Relaxed surfaces of Ba2CaUO6 (P21/c)

Miller indices refer to the conventional cell with roughly a = 6.2 Å, b = 6.1 Å, c = 10.6 Å, beta = 125.3°. A slab's termination, or an adsorbate's site, needn't be the most stable one. Unless it was free, the lattice is the bulk crystal's, which may come from another functional.

A (001) slab (8 Ba, 4 Ca, 24 O and 4 U atoms), relaxed in r2SCAN with the first 20 atoms held:
40
Lattice="6.1333 0 0 0 6.1683 0 0 0 31.4295" pbc="T T F"
O 6.056 0.433 12.231
Ba 0.113 3.113 12.357
Ba 3.179 6.129 12.363
O 2.989 2.641 12.489
O 4.663 4.391 14.182
O 1.758 4.677 14.209
Ca 0 0 14.525
U 3.067 3.084 14.525
O 4.376 1.492 14.841
O 1.471 1.778 14.868
O 3.144 3.527 16.561
Ba 2.954 0.039 16.687
Ba 6.021 3.055 16.694
O 0.077 5.735 16.819
O 4.537 1.316 18.513
O 1.309 1.602 18.539
U 0 0.01 18.856
Ca 3.067 3.094 18.856
O 4.824 4.586 19.172
O 1.596 4.872 19.199
O 3.357 3.571 7.943
Ba 5.784 3.16 8.139
Ba 2.934 5.946 8.142
O 0.064 5.812 8.16
O 4.38 1.177 9.903
O 1.1 1.764 9.935
Ca 3.012 3.055 10.137
U 6.112 0.036 10.187
O 4.929 4.488 10.447
O 1.711 5.012 10.426
O 6.089 0.413 20.929
Ba 3.128 0.013 21.064
O 3.081 2.737 21.105
Ba 0.058 3.115 21.061
O 1.684 4.517 22.861
O 4.515 4.514 22.862
Ca 0.031 0.046 23.132
U 3.099 3.08 23.149
O 1.682 1.685 23.258
O 4.516 1.693 23.268

A (11-1) slab (12 Ba, 6 Ca, 36 O and 6 U atoms), relaxed in r2SCAN with the first 20 atoms held:
60
Lattice="8.6614 0 0 -0.0141 8.6986 0 0 0 27.1601" pbc="T T F"
O 4.004 8.492 12.249
Ba 2.162 2.059 12.316
O 8.314 4.547 12.251
Ba 2.161 6.456 12.268
Ba 6.499 2.266 12.428
O 4.643 4.531 12.495
Ba 6.486 6.567 12.476
O 0.333 8.476 12.493
O 6.631 0.231 14.183
O 3.991 2.272 14.337
O 2.293 4.69 14.293
O 0.32 2.028 14.352
Ca 0 4.325 14.547
U 4.331 4.325 14.547
U -0.007 8.674 14.547
Ca 4.324 8.674 14.547
O 8.342 6.621 14.742
O 6.368 3.959 14.801
O 4.671 6.377 14.757
O 2.03 8.418 14.911
O 3.746 4.248 7.928
O 8.096 0.158 7.952
Ba 2.237 2.319 8.108
O 0.292 4.155 8.145
Ba 2.29 6.214 8.066
O 4.621 0.057 8.165
Ba 6.586 2.101 8.207
Ba 6.658 6.861 8.155
O 6.628 4.735 9.844
O 2.304 0.473 9.99
O 0.382 6.408 9.977
Ca 0.038 0.014 10.145
Ca 4.364 4.348 10.13
O 3.867 6.632 10.067
U 8.631 4.364 10.19
U 4.305 8.681 10.202
O 4.748 2.04 10.33
O 8.251 2.304 10.364
O 6.348 8.262 10.435
O 2.012 4.014 10.487
O 8.343 0.154 16.629
O 4.034 4.153 16.631
Ba 2.162 2.094 16.701
Ba 2.164 6.4 16.718
O 4.641 0.115 16.799
Ba 6.486 2.144 16.825
O 0.323 4.186 16.801
Ba 6.499 6.546 16.794
O 2.327 8.683 18.53
O 6.679 4.347 18.557
O 0.047 6.322 18.636
O 4.286 6.646 18.621
O 8.633 2.308 18.843
Ca 4.311 4.296 18.842
Ca -0.015 8.671 18.833
U 4.328 8.655 18.847
O 4.374 1.959 18.856
U 0.029 4.31 18.854
O 2 4.304 19.038
O 6.309 8.58 19.007

A (011) slab (12 Ba, 6 Ca, 36 O and 6 U atoms), relaxed in r2SCAN with the first 22 atoms held:
60
Lattice="6.1683 0 0 0.0197 10.6131 0 0 0 30.8163" pbc="T T F"
Ca 0 0 12.905
Ca 3.094 5.307 12.905
O 1.316 4.177 13.907
Ba 3.055 1.835 14.067
O 2.661 7.224 14.168
O 4.696 9.339 14.157
O 5.735 1.828 14.295
Ba 6.149 7.011 14.251
O 1.797 10.043 14.304
O 4.586 4.549 14.523
U 0.01 3.534 15.408
U 3.104 8.841 15.408
O 1.602 2.52 16.294
O 0.453 5.241 16.522
O 4.41 7.639 16.512
Ba 0.039 0.057 16.566
O 3.547 10.458 16.648
Ba 3.133 5.234 16.75
O 1.511 8.343 16.659
O 4.872 2.892 16.909
Ca 3.094 1.762 17.911
Ca 0.02 7.069 17.911
Ca 3.159 8.839 8.144
O 2.613 0.011 9.141
O 1.845 7.464 9.07
O 5.022 8.448 9.113
O 4.661 2.324 9.312
O 5.754 5.526 9.295
Ba 0.026 0.215 9.425
O 1.777 2.907 9.429
Ba 3.136 5.15 9.41
U 0.086 7.133 10.288
U 3.092 1.742 10.389
Ba 0.04 3.61 11.444
O 1.425 5.979 11.421
O 0.483 8.787 11.446
O 4.417 0.551 11.508
O 1.497 1.197 11.631
O 3.507 3.44 11.645
O 4.651 6.588 11.628
Ba 3.146 8.793 11.753
O 1.441 0.678 19.044
Ba 6.144 3.519 19.183
Ba 3.089 8.831 19.207
O 5.774 8.913 19.193
O 2.662 3.655 19.309
O 4.734 5.753 19.3
O 1.821 6.464 19.287
O 4.693 1.148 19.426
U 6.163 0.034 20.402
U 3.043 5.26 20.537
O 1.463 9.572 21.283
Ba 6.149 7.298 21.373
Ba 3.06 1.463 21.462
O 0.471 1.807 21.627
O 1.202 4.948 21.639
O 3.537 6.831 21.568
O 4.74 10.006 21.601
O 4.179 3.881 21.763
Ca 6.101 3.578 22.655
